Relaxed crystal structures

Hf2GeC (P63/mmc), relaxed in r2SCAN:
{"group": "P6_3/mmc", "cell": {"a": 3.294, "c": 13.472}, "sites": [["Hf", "4f", "1/3", "2/3", 0.5928], ["Ge", "2c", "1/3", "2/3", 0.25], ["C", "2a", 0, 0, 0]]}

Hf12PbGe5C6 (P-62m), relaxed in r2SCAN:
{"group": "P-62m", "cell": {"a": 5.726, "c": 13.673}, "sites": [["Pb", "1a", 0, 0, 0], ["Ge", "2c", "1/3", "2/3", 0], ["Ge", "3g", 0.3329, 0, 0.5], ["Hf", "6i", 0.34, 0, 0.1643], ["Hf", "2e", 0, 0, 0.345], ["Hf", "4h", "1/3", "2/3", 0.3458], ["C", "6i", 0.6682, 0, 0.2545]]}

Hf12InPbGe4C6 (P-6), relaxed in r2SCAN:
{"group": "P-6", "cell": {"a": 5.733, "c": 13.887}, "sites": [["Pb", "1a", 0, 0, 0], ["In", "1c", "1/3", "2/3", 0], ["Ge", "1e", "2/3", "1/3", 0], ["Ge", "3k", 0.3329, -0.0004, 0.5], ["Hf", "6l", 0.3384, 0.0024, 0.1705], ["Hf", "2g", 0, 0, 0.3478], ["Hf", "2h", "1/3", "2/3", 0.3482], ["Hf", "2i", "2/3", "1/3", 0.3485], ["C", "6l", 0.6675, -0.0004, 0.2585]]}

Hf12PbGe4C6Bi (P-6), relaxed in r2SCAN:
{"group": "P-6", "cell": {"a": 5.757, "c": 13.828}, "sites": [["Pb", "1a", 0, 0, 0], ["Bi", "1c", "1/3", "2/3", 0], ["Ge", "1e", "2/3", "1/3", 0], ["Ge", "3k", 0.3325, -0.0006, 0.5], ["Hf", "6l", 0.3394, 0.006, 0.1698], ["Hf", "2g", 0, 0, 0.3477], ["Hf", "2h", "1/3", "2/3", 0.3474], ["Hf", "2i", "2/3", "1/3", 0.3484], ["C", "6l", 0.667, -0.0012, 0.2581]]}

Hf12PbGe4C6Bi (P-6), relaxed in LDA:
{"group": "P-6", "cell": {"a": 5.654, "c": 13.7}, "sites": [["Pb", "1a", 0, 0, 0], ["Bi", "1c", "1/3", "2/3", 0], ["Ge", "1e", "2/3", "1/3", 0], ["Ge", "3k", 0.3331, -0.0005, 0.5], ["Hf", "6l", 0.3386, 0.0054, 0.1694], ["Hf", "2g", 0, 0, 0.3477], ["Hf", "2h", "1/3", "2/3", 0.3475], ["Hf", "2i", "2/3", "1/3", 0.3482], ["C", "6l", 0.6669, -0.0011, 0.258]]}

MgHf12PbGe4C6 (P-6), relaxed in r2SCAN:
{"group": "P-6", "cell": {"a": 5.715, "c": 13.977}, "sites": [["Pb", "1a", 0, 0, 0], ["Mg", "1c", "1/3", "2/3", 0], ["Ge", "1e", "2/3", "1/3", 0], ["Ge", "3k", 0.3325, -0.0012, 0.5], ["Hf", "6l", 0.338, 0.0015, 0.1711], ["Hf", "2g", 0, 0, 0.3479], ["Hf", "2h", "1/3", "2/3", 0.3484], ["Hf", "2i", "2/3", "1/3", 0.3486], ["C", "6l", 0.6686, 0.0009, 0.2591]]}

Hf12TlPbGe4C6 (P-6), relaxed in r2SCAN:
{"group": "P-6", "cell": {"a": 5.742, "c": 13.88}, "sites": [["Pb", "1a", 0, 0, 0], ["Tl", "1c", "1/3", "2/3", 0], ["Ge", "1e", "2/3", "1/3", 0], ["Ge", "3k", 0.3329, -0.0004, 0.5], ["Hf", "6l", 0.3385, 0.0033, 0.1708], ["Hf", "2g", 0, 0, 0.3479], ["Hf", "2h", "1/3", "2/3", 0.3481], ["Hf", "2i", "2/3", "1/3", 0.3486], ["C", "6l", 0.6673, -0.0007, 0.2584]]}

Hf12TlPbGe4C6 (Amm2), no spin, relaxed in r2SCAN:
{"group": "Amm2", "cell": {"a": 13.875, "b": 9.943, "c": 5.746}, "sites": [["Hf", "4c", 0.1618, 0, 0], ["Hf", "4c", 0.3382, 0, 0.3449], ["Hf", "8f", 0.161, 0.1692, 0.5073], ["Hf", "8f", 0.3388, 0.1701, 0.8345], ["Tl", "2a", 0, 0, 0.3362], ["Pb", "2b", 0.5, 0, 0.0065], ["Ge", "4d", 0, 0.1656, 0.8379], ["Ge", "4e", 0.5, 0.1663, 0.5047], ["C", "4c", 0.2498, 0, 0.672], ["C", "8f", 0.2498, 0.1653, 0.1711]]}

Hf12CdPbGe4C6 (P-6), relaxed in r2SCAN:
{"group": "P-6", "cell": {"a": 5.725, "c": 13.922}, "sites": [["Pb", "1a", 0, 0, 0], ["Cd", "1c", "1/3", "2/3", 0], ["Ge", "1e", "2/3", "1/3", 0], ["Ge", "3k", 0.3328, -0.0005, 0.5], ["Hf", "6l", 0.3383, 0.0007, 0.1702], ["Hf", "2g", 0, 0, 0.347], ["Hf", "2h", "1/3", "2/3", 0.3475], ["Hf", "2i", "2/3", "1/3", 0.3477], ["C", "6l", 0.6685, 0.0007, 0.258]]}

MgHf12InGe4C6 (P-6), relaxed in r2SCAN:
{"group": "P-6", "cell": {"a": 5.703, "c": 14.019}, "sites": [["In", "1a", 0, 0, 0], ["Mg", "1c", "1/3", "2/3", 0], ["Ge", "1e", "2/3", "1/3", 0], ["Ge", "3k", 0.333, -0.0014, 0.5], ["Hf", "6l", 0.3358, 0.0024, 0.1709], ["Hf", "2g", 0, 0, 0.3475], ["Hf", "2h", "1/3", "2/3", 0.3474], ["Hf", "2i", "2/3", "1/3", 0.3479], ["C", "6l", 0.6677, 0.0008, 0.259]]}

Hf12TlInGe4C6 (P-6), relaxed in r2SCAN:
{"group": "P-6", "cell": {"a": 5.725, "c": 13.915}, "sites": [["In", "1a", 0, 0, 0], ["Tl", "1c", "1/3", "2/3", 0], ["Ge", "1e", "2/3", "1/3", 0], ["Ge", "3k", 0.3334, -0.0001, 0.5], ["Hf", "6l", 0.3359, 0.0033, 0.1701], ["Hf", "2g", 0, 0, 0.3473], ["Hf", "2h", "1/3", "2/3", 0.3471], ["Hf", "2i", "2/3", "1/3", 0.3475], ["C", "6l", 0.6665, -0.0006, 0.2579]]}

Hf12TlGe4C6Bi (P-6), relaxed in r2SCAN:
{"group": "P-6", "cell": {"a": 5.754, "c": 13.823}, "sites": [["Bi", "1a", 0, 0, 0], ["Tl", "1c", "1/3", "2/3", 0], ["Ge", "1e", "2/3", "1/3", 0], ["Ge", "3k", 0.3328, 0, 0.5], ["Hf", "6l", 0.3392, 0.0039, 0.1697], ["Hf", "2g", 0, 0, 0.3473], ["Hf", "2h", "1/3", "2/3", 0.3477], ["Hf", "2i", "2/3", "1/3", 0.3482], ["C", "6l", 0.667, -0.0009, 0.2579]]}

CaHf12PbGe4C6 (P-6), relaxed in r2SCAN:
{"group": "P-6", "cell": {"a": 5.726, "c": 14.119}, "sites": [["Pb", "1a", 0, 0, 0], ["Ca", "1c", "1/3", "2/3", 0], ["Ge", "1e", "2/3", "1/3", 0], ["Ge", "3k", 0.3326, -0.0029, 0.5], ["Hf", "6l", 0.3374, 0.0103, 0.1747], ["Hf", "2g", 0, 0, 0.3503], ["Hf", "2h", "1/3", "2/3", 0.3496], ["Hf", "2i", "2/3", "1/3", 0.3511], ["C", "6l", 0.6671, -0.0003, 0.2629]]}

Hf12TlPbGe4C6 (P3), relaxed in r2SCAN:
{"group": "P3", "cell": {"a": 5.728, "c": 13.979}, "sites": [["Pb", "1a", 0, 0, 0.0001], ["Tl", "1b", "1/3", "2/3", 0], ["Ge", "1c", "2/3", "1/3", 0.0007], ["Hf", "3d", 0.3382, 0.003, 0.1702], ["C", "3d", 0.6671, -0.0009, 0.2564], ["Hf", "1a", 0, 0, 0.3463], ["Hf", "1b", "1/3", "2/3", 0.3466], ["Hf", "1c", "2/3", "1/3", 0.347], ["Ge", "3d", 0.3327, -0.0003, 0.4982], ["Hf", "1a", 0, 0, 0.6534], ["Hf", "1b", "1/3", "2/3", 0.6529], ["Hf", "1c", "2/3", "1/3", 0.6526], ["C", "3d", 0.3317, -0.0012, 0.7457], ["Hf", "3d", 0.6648, 0.0028, 0.8294]]}
